Relaxed point defects in CaTa4O11 (P6322)

Each is one defect in a periodic cell, named by the atoms that it adds and removes. Nearby atoms may have rearranged, and its site needn't be the most stable one. Unless it was free, the lattice is the bulk crystal's, which may come from another functional.

W in place of one Ta atom (Ca6O66Ta23W, charge -1, atomic moments summing to 1.9 μB), loosely relaxed in r2SCAN:
96
Lattice="9.332 5.3878 0 0 10.7757 0 0 0 12.2875" pbc="T T T"
Ta 4.222 3.454 0.002
O 2.366 4.073 0.013
O 4.66 5.391 0.005
Ta 7.096 5.391 0.001
O 2.345 6.733 0.007
O 8.557 6.715 0.003
Ta 4.224 7.319 0.004
Ta 1.121 8.844 0.004
O 1.54 10.767 0.003
Ta 3.991 10.778 0.005
O 5.453 12.112 0.001
Ta 7.339 12.712 0
O 8.564 14.835 0.004
O 0.004 3.598 0.415
O 6.223 3.594 0.42
O 3.114 8.984 0.426
O 1.518 2.042 1.913
O 4.13 3.053 1.921
O 0.591 5.682 1.918
O 6.812 5.677 1.921
O 4.637 7.435 1.914
O 1.007 8.448 1.921
O 7.238 8.443 1.908
O 3.702 11.071 1.916
O 7.735 12.811 1.917
Ta 3.091 1.807 3.07
Ca 0.01 3.585 3.072
Ta 0.007 7.164 3.066
Ta 6.242 7.186 3.079
Ca 3.116 8.98 3.067
Ca 6.222 14.362 3.075
O 2.101 3.051 4.231
O 5.626 5.678 4.22
O 1.598 7.424 4.223
O 7.816 7.426 4.222
O 5.212 8.445 4.225
O 2.534 11.059 4.22
O 8.747 11.062 4.231
O 4.706 12.811 4.225
O 8.322 13.826 4.225
O 3.11 8.977 5.722
O 9.329 8.974 5.722
O 6.22 14.364 5.716
O 0.766 1.3 6.126
O 3.89 4.053 6.139
O 1.571 5.396 6.141
Ta 5.343 5.385 6.139
O 7.784 5.38 6.133
O 3.872 6.711 6.139
Ta 1.99 7.326 6.143
Ta 5.105 8.846 6.142
O 0.774 9.431 6.14
O 6.983 9.446 6.146
Ta 2.231 10.782 6.138
O 4.679 10.776 6.141
O 6.978 12.101 6.141
Ta 5.101 12.713 6.137
Ta 8.217 14.237 6.136
Ta 1.99 3.465 6.175
Ta 8.219 7.327 6.179
Ta 8.451 10.773 6.156
O 6.214 7.181 6.563
O 3.111 12.57 6.569
O 9.328 12.57 6.567
O 1.601 3.36 8.053
O 5.633 5.094 8.06
O 2.104 7.719 8.062
O 8.332 7.662 8.055
O 4.707 8.738 8.059
O 2.522 10.48 8.059
O 8.749 10.481 8.057
O 5.209 13.107 8.062
O 7.815 14.125 8.058
Ca 3.087 1.809 9.213
Ta 6.22 3.59 9.212
Ca 0.008 7.175 9.22
Ca 6.232 7.181 9.213
Ta 3.111 8.983 9.217
W 9.316 8.99 9.216
O 0.999 2.32 10.377
O 4.626 3.353 10.371
O 0.641 5.119 10.371
O 6.808 5.092 10.37
O 4.12 7.722 10.37
O 1.516 8.739 10.369
O 7.737 8.726 10.37
O 3.695 10.486 10.37
O 7.228 13.103 10.368
O 3.113 1.796 11.862
O 0 7.192 11.864
O 6.222 7.189 11.862
Ta 1.108 1.932 12.253
Ta 0.875 5.383 12.252
Ta 7.342 8.847 12.274
O 5.455 9.458 12.286
O 7.756 10.781 12.28

W in place of one Ta atom (Ca6O66Ta23W, charge -3), loosely relaxed in r2SCAN:
96
Lattice="9.332 5.3878 0 0 10.7757 0 0 0 12.2875" pbc="T T T"
O 2.353 4.046 0.019
Ta 7.101 5.393 0.003
O 8.545 6.696 0.03
Ta 3.999 10.773 -0.001
O 7.76 10.793 0.03
O 6.216 3.589 0.404
O 3.11 8.979 0.414
O 9.327 8.976 0.397
O 1.488 2.004 1.936
O 4.139 3.041 1.916
O 0.624 5.664 1.933
O 6.781 5.654 1.928
O 4.624 7.419 1.905
O 1.006 8.437 1.901
O 7.219 8.471 1.931
O 3.705 11.058 1.911
O 7.736 12.834 1.918
Ta 3.077 1.812 3.064
Ta 6.246 7.197 3.063
Ca 3.106 8.971 3.059
Ca 9.329 8.976 3.064
Ta 9.329 12.534 3.07
Ca 6.215 14.361 3.078
O 2.108 3.094 4.196
O 5.624 5.673 4.229
O 1.596 7.448 4.213
O 7.828 7.396 4.206
O 5.186 8.426 4.216
O 2.542 11.053 4.215
O 8.714 11.061 4.199
O 4.701 12.803 4.227
O 8.32 13.84 4.221
O 3.107 8.969 5.727
O 9.328 8.973 5.734
O 6.22 14.364 5.721
O 0.785 1.317 6.115
O 3.886 4.044 6.149
O 1.571 5.399 6.106
Ta 5.335 5.38 6.135
O 7.795 5.382 6.142
O 3.873 6.7 6.139
Ta 1.99 7.306 6.137
Ta 5.114 8.844 6.134
O 0.77 9.441 6.142
O 6.97 9.433 6.099
Ta 2.237 10.777 6.133
O 6.976 12.094 6.14
Ta 5.111 12.706 6.138
Ta 8.219 14.24 6.135
Ta 1.982 3.433 6.163
Ta 8.211 7.333 6.165
O 4.668 10.77 6.155
Ta 8.467 10.769 6.165
O 6.216 7.175 6.589
O 3.112 12.567 6.581
O 9.326 12.571 6.576
O 8.675 10.439 8.049
O 1.599 3.437 8.052
O 5.629 5.098 8.067
O 2.097 7.7 8.062
O 8.386 7.673 8.054
O 4.705 8.731 8.058
O 2.509 10.483 8.068
O 5.209 13.088 8.072
O 7.818 14.128 8.061
Ca 3.088 1.802 9.208
W 0 3.583 9.212
Ca 6.242 7.188 9.209
Ta 3.108 8.976 9.208
Ca 9.33 12.534 9.212
Ta 6.217 14.363 9.212
O 0.924 2.282 10.37
O 4.604 3.352 10.356
O 0.654 5.052 10.366
O 6.81 5.088 10.365
O 4.119 7.702 10.356
O 1.507 8.732 10.352
O 7.722 8.812 10.366
O 3.704 10.483 10.355
O 7.225 13.09 10.355
O 0.003 7.183 11.83
O 6.215 7.182 11.843
O 3.112 12.565 11.851
Ta 1.121 1.945 12.256
Ta 4.217 3.455 12.284
Ta 0.853 5.381 12.259
O 4.643 5.385 12.283
O 2.34 6.717 12.271
Ta 4.211 7.314 12.282
Ta 1.117 8.849 12.282
Ta 7.347 8.828 12.252
O 5.451 9.448 12.281
O 1.53 10.765 12.271
O 5.454 12.105 12.269
Ta 7.345 12.707 12.283
O 8.554 14.813 12.282

W in place of one Ta atom (Ca6O66Ta23W, charge -2, atomic moments summing to 2.7 μB), loosely relaxed in r2SCAN:
96
Lattice="9.332 5.3878 0 0 10.7757 0 0 0 12.2875" pbc="T T T"
Ta 4.227 3.447 0.005
O 2.365 4.06 0.013
O 4.653 5.385 0.003
Ta 7.095 5.392 0.009
O 2.349 6.732 0.004
O 8.55 6.703 0.017
Ta 4.223 7.32 0.011
Ta 1.121 8.842 0.011
O 5.446 9.455 0.006
O 1.539 10.761 0.006
Ta 3.994 10.774 0.012
O 7.756 10.794 0.017
Ta 7.347 12.714 0.006
O 8.56 14.829 0.001
O 0.002 3.592 0.405
O 6.221 3.593 0.422
O 3.113 8.981 0.426
O 1.508 2.029 1.929
O 4.129 3.054 1.923
O 0.599 5.68 1.925
O 6.804 5.669 1.928
O 4.623 7.423 1.918
O 1.007 8.446 1.918
O 7.225 8.451 1.923
O 3.711 11.066 1.92
O 7.731 12.823 1.924
Ta 3.079 1.813 3.069
Ca 0.001 3.591 3.071
Ca 6.222 3.591 3.078
Ta 0 7.149 3.073
Ta 6.253 7.201 3.07
Ca 3.111 8.979 3.063
O 2.109 3.067 4.217
O 5.625 5.678 4.223
O 1.601 7.434 4.217
O 7.82 7.418 4.216
O 5.201 8.444 4.218
O 2.53 11.058 4.217
O 8.737 11.067 4.215
O 4.709 12.808 4.222
O 8.326 13.842 4.222
O 0.002 3.59 5.736
O 3.111 8.979 5.72
O 6.222 14.366 5.715
O 0.773 1.302 6.126
O 3.897 4.057 6.135
O 1.579 5.407 6.128
Ta 5.348 5.388 6.13
O 7.786 5.376 6.135
O 3.876 6.716 6.142
Ta 1.989 7.33 6.136
Ta 5.111 8.842 6.135
O 0.776 9.437 6.142
O 6.976 9.438 6.123
Ta 2.24 10.782 6.134
O 4.68 10.774 6.144
O 6.978 12.109 6.135
Ta 5.109 12.713 6.131
Ta 8.218 14.237 6.13
Ta 1.997 3.466 6.179
Ta 8.222 7.325 6.179
Ta 8.455 10.774 6.18
O -0.001 7.189 6.562
O 6.216 7.18 6.563
O 3.117 12.568 6.558
O 1.654 3.39 8.045
O 8.335 7.654 8.045
O 8.684 10.502 8.045
O 5.637 5.095 8.061
O 2.105 7.716 8.061
O 4.708 8.742 8.059
O 2.52 10.482 8.06
O 5.211 13.106 8.062
O 7.819 14.127 8.06
Ca 3.085 1.809 9.214
W 0.004 3.59 9.215
Ca 0.001 7.154 9.216
Ca 6.247 7.196 9.215
Ta 3.111 8.981 9.219
Ta 6.223 14.367 9.209
O 0.991 2.264 10.386
O 4.623 3.353 10.368
O 0.646 5.12 10.384
O 6.81 5.092 10.372
O 4.121 7.718 10.368
O 1.516 8.735 10.368
O 7.678 8.774 10.381
O 3.698 10.484 10.37
O 7.226 13.101 10.368
O 0.003 7.191 11.864
O 6.215 7.182 11.869
O 3.117 12.568 11.87
Ta 7.344 8.846 12.248
Ta 1.112 1.926 12.252
Ta 0.88 5.383 12.251
O 5.455 12.114 12.283

W in place of one Ta atom (Ca6O66Ta23W, atomic moments summing to 1 μB), loosely relaxed in r2SCAN:
96
Lattice="9.332 5.3878 0 0 10.7757 0 0 0 12.2875" pbc="T T T"
O 4.651 5.387 0.003
Ta 1.119 8.84 -0.001
O 1.54 10.773 0.002
Ta 3.991 10.772 0
O 5.452 12.106 0.002
O 8.569 14.838 0.001
O 0.002 3.592 0.419
O 3.113 8.98 0.423
O 6.223 14.367 0.417
O 1.518 2.05 1.906
O 4.117 3.056 1.913
O 0.581 5.678 1.906
O 6.815 5.683 1.913
O 4.632 7.43 1.915
O 1.009 8.437 1.916
O 7.237 8.437 1.905
O 3.696 11.071 1.918
O 7.738 12.81 1.912
Ta 3.106 1.798 3.07
Ca 0.002 3.591 3.073
Ta 0 7.177 3.072
Ta 6.227 7.185 3.072
Ca 3.112 8.979 3.073
Ca 6.222 14.366 3.069
O 2.095 3.049 4.237
O 5.64 5.682 4.225
O 1.595 7.421 4.228
O 7.815 7.434 4.234
O 5.217 8.444 4.229
O 2.52 11.07 4.229
O 8.754 11.065 4.235
O 4.701 12.816 4.224
O 8.324 13.826 4.226
O 0 3.591 5.719
O 6.222 3.591 5.719
O 3.111 8.979 5.725
O 3.882 4.053 6.142
Ta 5.343 5.389 6.143
O 7.794 5.39 6.143
O 3.875 6.71 6.14
Ta 1.995 7.323 6.145
Ta 5.109 8.85 6.146
O 0.771 9.443 6.139
Ta 2.233 10.779 6.147
O 4.682 10.778 6.139
O 6.984 12.099 6.143
Ta 5.107 12.713 6.142
Ta 8.219 14.24 6.142
O 0.762 1.326 6.16
Ta 1.993 3.457 6.154
O 1.573 5.386 6.16
Ta 8.215 7.331 6.155
O 6.995 9.443 6.158
Ta 8.459 10.777 6.156
O 3.11 1.796 6.574
O -0.001 7.183 6.571
O 6.222 7.183 6.571
O 1.582 3.343 8.077
O 5.634 5.092 8.058
O 2.103 7.721 8.061
O 8.322 7.733 8.078
O 4.706 8.738 8.06
O 2.526 10.481 8.061
O 8.76 10.476 8.073
O 5.215 13.107 8.059
O 7.818 14.127 8.057
W -0.001 3.591 9.216
Ca 0.001 7.188 9.215
Ca 6.216 7.18 9.215
Ta 3.111 8.979 9.216
Ca 3.116 12.569 9.214
Ta 6.222 14.366 9.213
O 7.748 8.728 10.349
O 1.011 2.348 10.357
O 4.629 3.348 10.369
O 0.575 5.088 10.352
O 6.807 5.092 10.369
O 4.116 7.717 10.37
O 1.517 8.738 10.37
O 3.699 10.481 10.372
O 7.228 13.106 10.368
O 3.111 1.796 11.858
O 0.002 7.183 11.856
O 6.224 7.185 11.855
Ta 1.116 1.931 12.274
Ta 4.227 3.453 12.283
O 2.347 4.067 12.271
Ta 0.874 5.384 12.276
Ta 7.102 5.385 12.284
O 2.341 6.722 12.285
O 8.564 6.722 12.268
Ta 4.225 7.316 12.286
Ta 7.344 8.834 12.274
O 5.458 9.449 12.285
O 7.762 10.771 12.27
Ta 7.335 12.701 12.283
